Relaxed surfaces of Mg2Pd8P (P4/mmm)

Miller indices refer to the conventional cell with roughly a = 3.9 Å, c = 11.0 Å. A slab's termination, or an adsorbate's site, needn't be the most stable one. Unless it was free, the lattice is the bulk crystal's, which may come from another functional.

A (001) slab (2 Mg, 1 P and 8 Pd atoms), relaxed in r2SCAN with the first 3 atoms held:
11
Lattice="3.9119 0 0 0 3.9119 0 0 0 23.2022" pbc="T T F"
Pd 1.956 0 11.197
Pd 0 1.956 11.197
P 1.956 1.956 12.599
Pd 1.956 0 7.214
Pd 0 1.956 7.214
Mg 0 0 9.152
Pd 1.956 1.956 9.171
Pd 1.956 0 14.019
Pd 0 1.956 14.019
Mg 0 0 15.977
Pd 1.956 1.956 16.007

A (113) slab (10 Mg, 5 P and 40 Pd atoms), relaxed in r2SCAN:
55
Lattice="5.5323 0 0 2.7662 13.6815 0 0 0 23.6163" pbc="T T F"
Pd 1.409 0.233 7.21
Pd 4.124 0.233 7.21
Pd 2.766 2.684 7.331
Mg 5.532 2.65 7.33
Pd 1.382 5.152 7.427
Pd 4.15 5.152 7.427
Mg 2.766 7.668 7.544
P 2.766 12.041 7.516
Pd 5.532 7.584 7.551
Pd 4.149 10.118 7.66
Pd 6.916 10.118 7.66
Pd 4.16 12.276 9.423
Pd 6.904 12.276 9.423
Mg 2.766 1.045 9.506
Pd 5.532 1.032 9.527
Pd 1.38 3.467 9.597
Pd 4.152 3.467 9.597
P 5.532 10.346 9.603
Pd 2.766 5.929 9.688
Mg 5.532 5.915 9.693
Pd 4.15 8.392 9.839
Pd 6.915 8.392 9.839
Pd 4.151 10.586 11.592
Pd 6.914 10.586 11.592
Mg 2.766 13.045 11.726
Pd 1.383 1.807 11.808
Pd 4.149 1.807 11.808
P 2.766 8.648 11.808
Pd 5.532 13.057 11.755
Pd 5.532 4.239 11.861
Mg 2.766 4.251 11.89
Pd 1.381 6.71 12.024
Pd 4.151 6.71 12.024
Pd 4.15 8.904 13.777
Pd 6.915 8.904 13.777
Pd 2.766 11.367 13.929
Mg 5.532 11.381 13.923
Pd 1.386 0.148 14.019
Pd 4.146 0.148 14.019
P 5.532 6.95 14.014
Pd 2.766 2.583 14.089
Mg 5.532 2.569 14.111
Pd 1.372 5.02 14.193
Pd 4.16 5.02 14.193
Pd 4.149 7.178 15.956
Pd 6.916 7.178 15.956
P 2.766 5.255 16.1
Mg 2.766 9.628 16.072
Pd 5.532 9.712 16.065
Pd 4.15 12.144 16.19
Pd 6.915 12.144 16.19
Pd 5.532 0.931 16.285
Mg 2.766 0.964 16.287
Pd 1.358 3.381 16.406
Pd 4.175 3.381 16.406

A (112) slab (20 Mg, 10 P and 80 Pd atoms), relaxed in r2SCAN:
110
Lattice="11.0647 0 0 0 12.2035 0 0 0 26.6479" pbc="T T F"
P 11.062 10.769 7.38
Pd 1.423 9.047 7.795
Pd 9.651 9.042 7.816
Pd 4.183 9.012 7.851
Pd 6.889 9.007 7.87
Pd 2.778 6.595 8.132
Mg 0.003 6.675 8.124
Mg 5.536 6.631 8.18
Pd 8.293 6.588 8.155
Pd 1.386 4.248 8.436
Pd 4.156 4.227 8.447
Pd 6.918 4.224 8.463
Pd 9.681 4.245 8.451
Mg 2.777 1.828 8.738
Pd 11.063 1.84 8.731
Pd 5.538 1.84 8.763
Mg 8.294 1.819 8.773
Pd 1.413 11.628 8.943
Pd 4.199 11.634 9.024
Pd 6.876 11.632 9.048
Pd 9.66 11.62 8.964
P 2.849 9.778 9.583
P 8.224 9.773 9.601
Pd 1.397 7.836 10.232
Pd 4.148 7.819 10.276
Pd 6.925 7.809 10.297
Pd 9.669 7.826 10.252
Mg 2.768 5.376 10.546
Pd 11.063 5.389 10.543
Pd 5.537 5.364 10.584
Mg 8.3 5.368 10.583
Pd 1.384 2.972 10.858
Pd 4.147 2.959 10.884
Pd 6.923 2.957 10.907
Pd 9.679 2.971 10.881
Mg 11.063 0.566 11.134
Pd 2.764 0.568 11.165
Mg 5.536 0.564 11.188
Pd 8.303 0.563 11.206
Pd 1.388 10.343 11.43
Pd 4.161 10.337 11.49
Pd 6.91 10.328 11.514
Pd 9.676 10.335 11.456
P 5.537 8.451 12.104
P 11.063 8.464 12.063
Pd 6.906 6.547 12.742
Pd 1.38 6.566 12.674
Pd 4.154 6.554 12.705
Pd 9.687 6.561 12.71
Pd 2.765 4.112 12.982
Mg 5.536 4.118 13.04
Pd 8.299 4.111 13.032
Mg 11.061 4.133 13.005
Pd 1.383 1.713 13.293
Pd 4.149 1.713 13.324
Pd 9.682 1.713 13.324
Pd 6.916 1.712 13.355
Pd -0.001 11.518 13.615
Mg 2.763 11.511 13.608
Mg 8.302 11.496 13.643
Pd 5.534 11.517 13.666
Pd 1.392 9.082 13.906
Pd 4.144 9.075 13.943
Pd 9.676 9.068 13.938
Pd 6.918 9.063 13.974
P 2.762 7.178 14.544
P 8.301 7.165 14.585
Pd 1.388 5.301 15.134
Pd 4.137 5.291 15.158
Pd 6.91 5.286 15.218
Pd 9.688 5.294 15.192
Pd 11.06 2.862 15.442
Mg 2.762 2.862 15.459
Pd 5.534 2.857 15.483
Mg 8.3 2.859 15.514
Pd 1.376 0.468 15.741
Pd 4.151 0.466 15.764
Pd 6.915 0.453 15.79
Pd 9.684 0.454 15.767
Pd 8.3 10.24 16.105
Pd 2.761 10.264 16.064
Mg 5.53 10.253 16.101
Mg 11.064 10.261 16.065
Pd 1.374 7.82 16.351
Pd 4.151 7.81 16.371
Pd 6.902 7.793 16.416
Pd 9.694 7.803 16.396
P 0.074 5.856 17.047
P 5.45 5.851 17.065
Pd 1.423 3.996 17.6
Pd 4.099 3.994 17.624
Pd 6.886 4.001 17.705
Pd 9.703 4.009 17.684
Mg 0.005 1.606 17.875
Pd 2.761 1.585 17.885
Mg 5.521 1.597 17.91
Pd 8.3 1.585 17.917
Pd 1.381 11.405 18.185
Pd 4.142 11.402 18.2
Pd 6.912 11.381 18.212
Pd 9.682 11.383 18.197
Pd 0.006 9.041 18.493
Mg 2.763 8.998 18.467
Pd 5.521 9.033 18.516
Mg 8.296 8.954 18.524
Pd 1.41 6.622 18.778
Pd 4.116 6.617 18.797
Pd 9.712 6.586 18.832
Pd 6.875 6.581 18.853
P 8.301 4.86 19.268

A (100) slab (6 Mg, 3 P and 24 Pd atoms), relaxed in r2SCAN with the first 11 atoms held:
33
Lattice="3.9119 0 0 0 10.8774 0 0 0 24.0999" pbc="T T F"
P 1.956 0 11.072
Pd 0 1.401 11.072
Pd 1.956 3.444 11.072
Pd 0 5.439 11.072
Pd 1.956 7.434 11.072
Pd 0 9.476 11.072
Pd 1.956 1.401 13.028
Mg 0 3.432 13.028
Pd 1.956 5.439 13.028
Mg 0 7.445 13.028
Pd 1.956 9.476 13.028
Pd 0 1.378 7.143
Pd 0 9.5 7.143
P 1.956 0 7.209
Pd 1.956 3.419 7.218
Pd 0 5.439 7.247
Pd 1.956 7.459 7.218
Pd 1.956 1.408 9.123
Mg 0 3.433 9.106
Pd 1.956 5.439 9.132
Mg 0 7.444 9.106
Pd 1.956 9.469 9.123
P 1.956 0 15.032
Pd 0 1.392 14.995
Pd 1.956 3.44 14.978
Pd 0 5.439 14.978
Pd 1.956 7.438 14.978
Pd 0 9.485 14.995
Pd 1.956 1.414 16.92
Mg 0 3.437 16.859
Pd 1.956 5.439 16.891
Mg 0 7.441 16.859
Pd 1.956 9.463 16.92
